Relaxed structures: Imma Zn2SnO4(010) [spinel (110)] on F-43m ScNiSb(110)

1 cell of Zn2SnO4(010) on 2 of ScNiSb(110), with [100] along [001]; the film is strained by +1.4% and −0.9% in the plane and +0.1% along its normal. The learned potential PET-MAD placed the film on the substrate, for up to three pairs of terminations. DFT then relaxed up to 6 Å on each side of the interface, with the rest of the substrate held and the rest of the film rigid, and the same atoms of each slab alone.

The interface (22 Ni, 64 O, 22 Sb, 22 Sc, 16 Sn and 32 Zn atoms), relaxed in r2SCAN+rVV10:
178
Lattice="0 6.0657 0 -8.5783 0 0 0 0 60.48" pbc="T T F"
Sb -4.289 3.015 6.691
Sb 0 3.015 6.691
Sc -4.288 6.031 6.894
Sc 0.001 6.031 6.894
Ni -6.434 4.454 6.994
Ni -2.145 4.454 6.994
Sc -6.431 3.027 8.944
Sc -2.142 3.027 8.944
Sb -6.434 0.01 8.973
Sb -2.145 0.01 8.973
Ni -4.289 1.508 8.988
Ni 0 1.508 8.988
Sc -8.576 0.001 11.108
Sc -4.287 0.001 11.108
Sb -4.29 3.034 11.107
Sb -0.001 3.034 11.107
Ni -6.434 4.547 11.109
Ni -2.145 4.547 11.109
Sb -6.434 0 13.235
Sb -2.145 0 13.235
Ni -4.289 1.516 13.235
Ni 0 1.516 13.235
Sc -6.434 3.033 13.235
Sc -2.145 3.033 13.235
Sc -4.289 0 15.379
Sc 0 0 15.379
Sb -4.289 3.033 15.379
Sb 0 3.033 15.379
Ni -6.434 4.549 15.379
Ni -2.145 4.549 15.379
Sb -6.434 0 17.524
Sb -2.145 0 17.524
Ni -4.289 1.516 17.524
Ni 0 1.516 17.524
Sc -6.434 3.033 17.524
Sc -2.145 3.033 17.524
Sc -4.289 0 19.668
Sc 0 0 19.668
Sb -4.289 3.033 19.668
Sb 0 3.033 19.668
Ni -6.434 4.549 19.668
Ni -2.145 4.549 19.668
Sb -6.434 0 21.813
Sb -2.145 0 21.813
Ni -4.289 1.516 21.813
Ni 0 1.516 21.813
Sc -6.434 3.033 21.813
Sc -2.145 3.033 21.813
Sb -4.286 3.032 23.929
Sb -0.002 3.03 23.929
Ni -6.432 4.551 23.934
Ni -2.146 4.559 23.955
Sc -8.575 6.061 23.984
Sc -4.293 6.064 23.985
Sc -6.424 2.965 25.995
Sc -2.152 2.98 26.016
Ni -4.286 1.522 26.123
Ni -0.005 1.523 26.104
Sb -6.429 6.06 26.147
Sb -2.153 0.018 26.182
Sb -4.342 3.207 28.009
Sb -8.516 3.25 27.95
Ni -6.419 4.554 28.136
Ni -2.157 4.48 28.157
Sc -4.062 0.087 28.816
Sc -0.264 0.152 28.767
O -3.847 1.97 29.749
O -0.323 2.033 29.671
Sn -2.054 3.103 30.241
Sn -6.543 5.372 30.391
O -0.024 5.514 30.614
O -4.353 5.557 30.74
O -6.388 0.93 31.936
Zn -4.217 1.105 31.934
O -2.165 1.422 31.916
O -6.394 4.195 32.106
O -2.173 4.143 32.153
Zn -4.214 4.285 32.234
Zn -1.082 5.832 32.16
Zn -7.379 2.533 32.309
O -4.217 2.642 33.386
Sn -2.143 2.646 33.547
Sn -6.441 5.71 33.58
O -4.404 5.763 33.557
O -0.098 2.652 33.7
O -8.468 5.726 33.738
O -6.442 1.051 35.138
O -2.15 1.267 35.124
Zn -5.236 2.663 35.137
O -2.152 4.046 35.132
Zn -0.015 4.189 35.147
O -6.439 4.294 35.133
Zn -0.005 1.151 35.179
Zn -3.313 5.694 35.188
O -0.117 2.662 36.584
O -8.477 5.699 36.584
Sn -2.152 2.663 36.697
Sn -6.442 5.696 36.697
O -4.187 2.666 36.809
O -4.406 5.696 36.81
O -6.439 1.033 38.257
Zn -4.298 1.148 38.257
O -2.155 1.26 38.258
Zn -7.644 2.671 38.258
O -2.154 4.07 38.258
Zn -4.297 4.182 38.258
O -6.442 4.29 38.258
Zn -0.95 5.689 38.258
O -4.188 2.666 39.706
O -4.406 5.695 39.706
Sn -2.153 2.663 39.819
Sn -6.441 5.696 39.819
O -0.117 2.663 39.931
O -8.476 5.699 39.931
O -6.443 1.037 41.379
Zn -0.008 1.149 41.38
O -2.153 1.257 41.379
Zn -5.239 2.656 41.38
O -2.15 4.066 41.379
Zn -0.009 4.181 41.379
O -6.444 4.293 41.379
Zn -3.355 5.704 41.38
O -0.117 2.662 42.828
O -8.477 5.699 42.828
Sn -2.152 2.663 42.94
Sn -6.442 5.696 42.941
O -4.187 2.666 43.053
O -4.406 5.696 43.053
O -6.439 1.033 44.501
Zn -4.298 1.148 44.501
O -2.155 1.26 44.501
Zn -7.644 2.671 44.502
O -2.154 4.07 44.501
Zn -4.297 4.182 44.502
O -6.442 4.29 44.501
Zn -0.95 5.689 44.501
O -4.188 2.666 45.949
O -4.406 5.695 45.95
Sn -2.153 2.663 46.063
Sn -6.441 5.696 46.062
O -0.117 2.663 46.175
O -8.476 5.699 46.175
O -6.443 1.037 47.623
Zn -0.008 1.149 47.624
O -2.153 1.257 47.623
Zn -5.239 2.656 47.623
O -2.15 4.066 47.623
Zn -0.009 4.181 47.622
O -6.444 4.293 47.623
Zn -3.355 5.704 47.623
O -0.117 2.662 49.072
O -8.477 5.699 49.071
Sn -2.152 2.663 49.184
Sn -6.442 5.696 49.184
O -4.192 2.663 49.271
O -4.403 5.697 49.27
O -6.392 1.027 50.743
Zn -4.297 1.147 50.688
O -2.203 1.265 50.742
Zn -7.57 2.662 50.657
O -2.204 4.06 50.742
Zn -4.297 4.181 50.687
O -6.392 4.298 50.742
Zn -1.024 5.696 50.657
O -4.213 2.663 52.19
O -0.129 2.661 52.249
O -8.466 5.695 52.248
O -4.382 5.694 52.19
Sn -2.19 2.663 52.393
Sn -6.405 5.694 52.392
Zn -5.712 2.661 53.352
Zn -2.883 5.694 53.351
Zn -0.009 1.146 53.546
Zn -0.009 4.178 53.546
O -6.667 1.096 53.78
O -1.928 1.194 53.778
O -1.927 4.13 53.778
O -6.668 4.227 53.779

The strained slab of Imma Zn2SnO4(010) [spinel (110)] alone (64 O, 16 Sn and 32 Zn atoms), relaxed in r2SCAN+rVV10:
112
Lattice="0 6.0657 0 -8.5783 0 0 0 0 38.4" pbc="T T F"
O -8.565 2.662 7.489
O -0.036 5.695 7.49
O -3.813 2.662 7.572
O -4.787 5.695 7.572
Sn -1.87 2.662 7.73
Sn -6.73 5.695 7.73
Zn -4.3 1.146 8.956
Zn -4.3 4.179 8.956
O -6.478 1.063 9.204
O -2.123 1.228 9.203
Zn -7.664 2.662 9.24
O -2.123 4.096 9.204
O -6.478 4.26 9.204
Zn -0.936 5.695 9.24
O -4.237 2.663 10.513
O -4.363 5.694 10.513
Sn -2.23 2.662 10.746
Sn -6.37 5.695 10.746
O -0.182 2.662 10.865
O -8.418 5.695 10.865
Zn -5.227 2.662 12.248
Zn -3.373 5.695 12.248
O -6.416 1.036 12.282
Zn -0.01 1.146 12.271
O -2.184 1.255 12.282
O -2.183 4.069 12.282
Zn -0.011 4.179 12.272
O -6.417 4.288 12.282
O -0.12 2.661 13.719
O -8.48 5.698 13.718
Sn -2.155 2.662 13.831
Sn -6.445 5.695 13.831
O -4.191 2.665 13.944
O -4.409 5.695 13.944
O -6.442 1.032 15.391
Zn -4.301 1.147 15.391
O -2.159 1.259 15.392
Zn -7.647 2.67 15.392
O -2.157 4.069 15.392
Zn -4.301 4.18 15.392
O -6.445 4.289 15.392
Zn -0.953 5.688 15.392
O -4.191 2.665 16.84
O -4.409 5.694 16.84
Sn -2.156 2.662 16.953
Sn -6.444 5.695 16.953
O -0.12 2.662 17.066
O -8.48 5.698 17.065
O -6.446 1.036 18.513
Zn -0.011 1.147 18.514
O -2.156 1.256 18.514
Zn -5.242 2.655 18.514
O -2.153 4.065 18.513
Zn -0.012 4.18 18.513
O -6.448 4.292 18.513
Zn -3.358 5.703 18.514
O -0.12 2.661 19.962
O -8.48 5.698 19.962
Sn -2.155 2.662 20.075
Sn -6.445 5.695 20.075
O -4.191 2.665 20.187
O -4.409 5.695 20.187
O -6.442 1.032 21.635
Zn -4.301 1.147 21.635
O -2.159 1.259 21.635
Zn -7.647 2.67 21.636
O -2.157 4.069 21.635
Zn -4.301 4.18 21.636
O -6.445 4.289 21.635
Zn -0.953 5.688 21.636
O -4.191 2.665 23.083
O -4.409 5.694 23.084
Sn -2.156 2.662 23.197
Sn -6.444 5.695 23.196
O -0.12 2.662 23.309
O -8.48 5.698 23.309
O -6.446 1.036 24.757
Zn -0.011 1.147 24.758
O -2.156 1.256 24.757
Zn -5.242 2.655 24.757
O -2.153 4.065 24.757
Zn -0.012 4.18 24.756
O -6.448 4.292 24.757
Zn -3.358 5.703 24.757
O -0.12 2.661 26.206
O -8.48 5.698 26.205
Sn -2.155 2.662 26.318
Sn -6.445 5.695 26.318
O -4.195 2.662 26.405
O -4.406 5.696 26.404
Zn -4.3 1.145 27.822
Zn -7.573 2.661 27.791
Zn -4.3 4.179 27.821
Zn -1.027 5.695 27.791
O -6.395 1.026 27.877
O -2.207 1.264 27.876
O -2.207 4.059 27.876
O -6.395 4.297 27.876
O -4.216 2.662 29.324
O -4.385 5.693 29.324
O -0.132 2.66 29.383
O -8.469 5.694 29.382
Sn -2.193 2.662 29.527
Sn -6.408 5.693 29.526
Zn -5.715 2.66 30.486
Zn -2.886 5.693 30.485
Zn -0.012 1.145 30.68
Zn -0.012 4.177 30.68
O -6.67 1.095 30.914
O -1.932 1.193 30.912
O -1.93 4.129 30.913
O -6.671 4.226 30.913

The interface (22 Ni, 64 O, 22 Sb, 22 Sc, 16 Sn and 32 Zn atoms), relaxed in r2SCAN+rVV10:
178
Lattice="0 6.0657 0 -8.5783 0 0 0 0 60.48" pbc="T T F"
Sb -4.289 3.015 6.631
Sb 0 3.015 6.631
Sc -4.288 6.031 6.833
Sc 0.001 6.031 6.833
Ni -6.434 4.454 6.933
Ni -2.145 4.454 6.933
Sb -6.434 0.01 8.913
Sb -2.145 0.01 8.913
Ni -4.289 1.508 8.928
Ni 0 1.508 8.928
Sc -6.431 3.027 8.883
Sc -2.142 3.027 8.883
Sc -8.576 0.001 11.048
Sc -4.287 0.001 11.048
Sb -4.29 3.034 11.046
Sb -0.001 3.034 11.046
Ni -6.434 4.547 11.048
Ni -2.145 4.547 11.048
Sb -6.434 0 13.174
Sb -2.145 0 13.174
Ni -4.289 1.516 13.174
Ni 0 1.516 13.174
Sc -6.434 3.033 13.174
Sc -2.145 3.033 13.174
Sc -4.289 0 15.319
Sc 0 0 15.319
Sb -4.289 3.033 15.319
Sb 0 3.033 15.319
Ni -6.434 4.549 15.319
Ni -2.145 4.549 15.319
Sb -6.434 0 17.463
Sb -2.145 0 17.463
Ni -4.289 1.516 17.463
Ni 0 1.516 17.463
Sc -6.434 3.033 17.463
Sc -2.145 3.033 17.463
Sc -4.289 0 19.608
Sc 0 0 19.608
Sb -4.289 3.033 19.608
Sb 0 3.033 19.608
Ni -6.434 4.549 19.608
Ni -2.145 4.549 19.608
Sb -6.434 0 21.752
Sb -2.145 0 21.752
Ni -4.289 1.516 21.752
Ni 0 1.516 21.752
Sc -6.434 3.033 21.752
Sc -2.145 3.033 21.752
Sc -8.576 0.002 23.924
Sb -8.564 3.035 23.897
Sb -4.295 3.025 23.865
Ni -6.434 4.545 23.885
Ni -2.138 4.541 23.874
Sc -4.288 6.042 23.891
Ni -4.289 1.476 25.96
Sc -6.395 2.995 26.026
Sc -2.154 2.973 25.968
Ni -8.566 1.5 26.068
Sb -6.42 6.049 26.063
Sb -2.163 6.059 26.064
Ni -2.135 4.44 28.009
Sb -4.256 3.015 28.06
Sb -8.565 3.178 28.05
Ni -6.459 4.545 28.154
Sc -0.028 0.009 28.334
Sc -4.315 5.998 28.375
O -0.224 0.179 30.298
Zn -6.552 5.998 30.293
O -4.26 0.021 30.373
O -0.02 3.052 30.409
Zn -6.538 3.212 30.456
Zn -1.321 4.561 30.48
O -4.571 3.151 30.699
Zn -3.427 1.693 30.794
O -6.634 1.517 31.666
Sn -0.085 1.581 31.822
O -6.436 4.726 31.853
Sn -4.382 4.689 31.92
O -2.088 1.621 32.101
O -2.352 4.646 32.083
O -0.082 0.227 33.444
Zn -5.58 1.645 33.415
O -0.053 3.002 33.428
O -4.361 0.025 33.464
Zn -2.201 0.101 33.526
Zn -2.213 3.146 33.522
O -4.381 3.268 33.513
Zn -7.503 4.659 33.508
O -2.09 1.633 34.929
O -2.335 4.668 34.926
Sn -0.054 1.636 35.006
Sn -4.378 4.671 35.029
O -6.607 1.634 35.107
O -6.411 4.677 35.147
O -4.36 0.011 36.576
Zn -6.504 0.123 36.577
O -0.07 0.232 36.577
Zn -3.156 1.631 36.577
O -0.067 3.041 36.576
Zn -6.504 3.155 36.576
O -4.362 3.267 36.577
Zn -1.272 4.679 36.577
O -6.612 1.637 38.025
O -6.394 4.674 38.025
Sn -0.069 1.638 38.138
Sn -4.359 4.67 38.138
O -2.104 1.641 38.25
O -2.323 4.67 38.25
O -4.356 0.008 39.698
Zn -2.215 0.122 39.698
O -0.072 0.234 39.698
Zn -5.561 1.646 39.699
O -0.071 3.044 39.698
Zn -2.214 3.156 39.699
O -4.359 3.264 39.698
Zn -7.445 4.664 39.699
O -2.105 1.641 41.146
O -2.323 4.67 41.147
Sn -0.07 1.638 41.26
Sn -4.358 4.671 41.259
O -6.612 1.638 41.372
O -6.394 4.674 41.372
O -4.36 0.011 42.82
Zn -6.504 0.123 42.821
O -0.07 0.232 42.82
Zn -3.156 1.631 42.82
O -0.067 3.041 42.82
Zn -6.504 3.155 42.82
O -4.362 3.267 42.82
Zn -1.272 4.679 42.82
O -6.612 1.637 44.269
O -6.394 4.674 44.268
Sn -0.069 1.638 44.381
Sn -4.359 4.67 44.381
O -2.104 1.641 44.494
O -2.323 4.67 44.494
O -4.356 0.008 45.941
Zn -2.215 0.122 45.941
O -0.072 0.234 45.942
Zn -5.561 1.646 45.942
O -0.071 3.044 45.942
Zn -2.214 3.156 45.943
O -4.359 3.264 45.942
Zn -7.445 4.664 45.942
O -2.105 1.641 47.39
O -2.323 4.67 47.391
Sn -0.07 1.638 47.503
Sn -4.358 4.671 47.503
O -6.612 1.638 47.616
O -6.394 4.674 47.616
O -4.332 0.012 49.051
Zn -6.502 0.123 49.063
O -0.096 0.23 49.051
Zn -3.136 1.638 49.089
O -0.095 3.045 49.051
Zn -6.503 3.154 49.063
O -4.333 3.262 49.051
Zn -1.291 4.67 49.089
O -6.668 1.636 50.474
O -6.339 4.67 50.472
Sn -0.138 1.637 50.591
Sn -4.29 4.67 50.592
O -2.15 1.637 50.818
O -2.278 4.67 50.818
O -4.385 0.046 52.131
O -0.045 0.193 52.132
Zn -5.581 1.636 52.111
O -0.043 3.079 52.13
O -4.385 3.226 52.131
Zn -7.425 4.67 52.11
Zn -2.215 0.121 52.369
Zn -2.213 3.155 52.371
Sn -8.374 1.635 53.605
Sn -4.634 4.668 53.606
O -1.74 1.638 53.748
O -2.689 4.668 53.746
O -6.49 1.638 53.848
O -6.518 4.673 53.847

The strained slab of Imma Zn2SnO4(010) [spinel (110)] alone (64 O, 16 Sn and 32 Zn atoms), relaxed in r2SCAN+rVV10:
112
Lattice="0 6.0657 0 -8.5783 0 0 0 0 38.4" pbc="T T F"
O -4.571 0.032 7.492
O -8.408 0.133 7.492
O -8.407 3.065 7.491
O -4.571 3.166 7.492
Zn -6.489 0.083 7.733
Zn -6.489 3.116 7.733
Zn -3.62 1.599 7.924
Zn -0.78 4.632 7.925
Sn -0.092 1.6 8.872
Sn -4.307 4.632 8.872
O -6.61 1.599 9.03
O -6.368 4.632 9.03
O -2.111 1.6 9.076
O -2.289 4.632 9.076
O -0.103 0.203 10.52
O -0.103 2.996 10.52
O -4.296 3.236 10.52
O -4.296 6.029 10.519
Zn -2.2 0.084 10.578
Zn -5.475 1.6 10.625
Zn -2.199 3.116 10.579
Zn -7.502 4.633 10.625
O -2.091 1.6 11.99
O -2.308 4.633 11.99
Sn -0.054 1.6 12.073
Sn -4.345 4.633 12.073
O -6.602 1.6 12.219
O -6.376 4.635 12.219
Zn -6.489 0.086 13.644
O -0.055 0.194 13.643
Zn -3.141 1.593 13.644
O -0.052 3.004 13.643
Zn -6.489 3.118 13.643
O -4.347 3.23 13.643
Zn -1.257 4.641 13.644
O -4.345 6.04 13.643
O -6.597 1.6 15.092
O -6.379 4.636 15.091
Sn -0.054 1.601 15.204
Sn -4.344 4.633 15.205
O -2.089 1.604 15.317
O -2.308 4.633 15.317
Zn -2.2 0.085 16.765
O -0.058 0.197 16.765
Zn -5.546 1.608 16.765
O -0.056 3.007 16.765
Zn -2.199 3.119 16.766
O -4.344 3.227 16.765
Zn -7.43 4.626 16.765
O -4.341 6.036 16.765
O -2.09 1.604 18.213
O -2.308 4.632 18.214
Sn -0.055 1.6 18.326
Sn -4.343 4.634 18.326
O -6.597 1.6 18.439
O -6.379 4.636 18.439
Zn -6.489 0.086 19.888
O -0.055 0.194 19.887
Zn -3.141 1.593 19.887
O -0.052 3.004 19.887
Zn -6.489 3.118 19.886
O -4.347 3.23 19.887
Zn -1.257 4.641 19.887
O -4.345 6.04 19.887
O -6.597 1.6 21.336
O -6.379 4.636 21.335
Sn -0.054 1.601 21.448
Sn -4.344 4.633 21.448
O -2.089 1.604 21.561
O -2.308 4.633 21.561
Zn -2.2 0.085 23.008
O -0.058 0.197 23.009
Zn -5.546 1.608 23.009
O -0.056 3.007 23.009
Zn -2.199 3.119 23.009
O -4.344 3.227 23.009
Zn -7.43 4.626 23.009
O -4.341 6.036 23.008
O -2.09 1.604 24.457
O -2.308 4.632 24.457
Sn -0.055 1.6 24.57
Sn -4.343 4.634 24.57
O -6.597 1.6 24.683
O -6.379 4.636 24.682
Zn -6.487 0.086 26.13
O -0.081 0.192 26.118
O -0.08 3.008 26.118
Zn -6.488 3.117 26.129
O -4.318 3.225 26.117
O -4.317 6.041 26.118
Zn -3.121 1.601 26.156
Zn -1.276 4.633 26.156
O -6.653 1.599 27.54
O -6.324 4.632 27.539
Sn -0.123 1.6 27.658
Sn -4.275 4.633 27.659
O -2.135 1.6 27.884
O -2.263 4.633 27.884
O -4.37 0.009 29.198
O -0.03 0.155 29.198
Zn -5.566 1.598 29.178
O -0.029 3.042 29.197
O -4.37 3.189 29.197
Zn -7.41 4.632 29.176
Zn -2.2 0.084 29.436
Zn -2.198 3.118 29.438
Sn -8.359 1.598 30.672
Sn -4.619 4.631 30.672
O -1.725 1.601 30.815
O -2.674 4.631 30.813
O -6.475 1.601 30.914
O -6.503 4.635 30.913
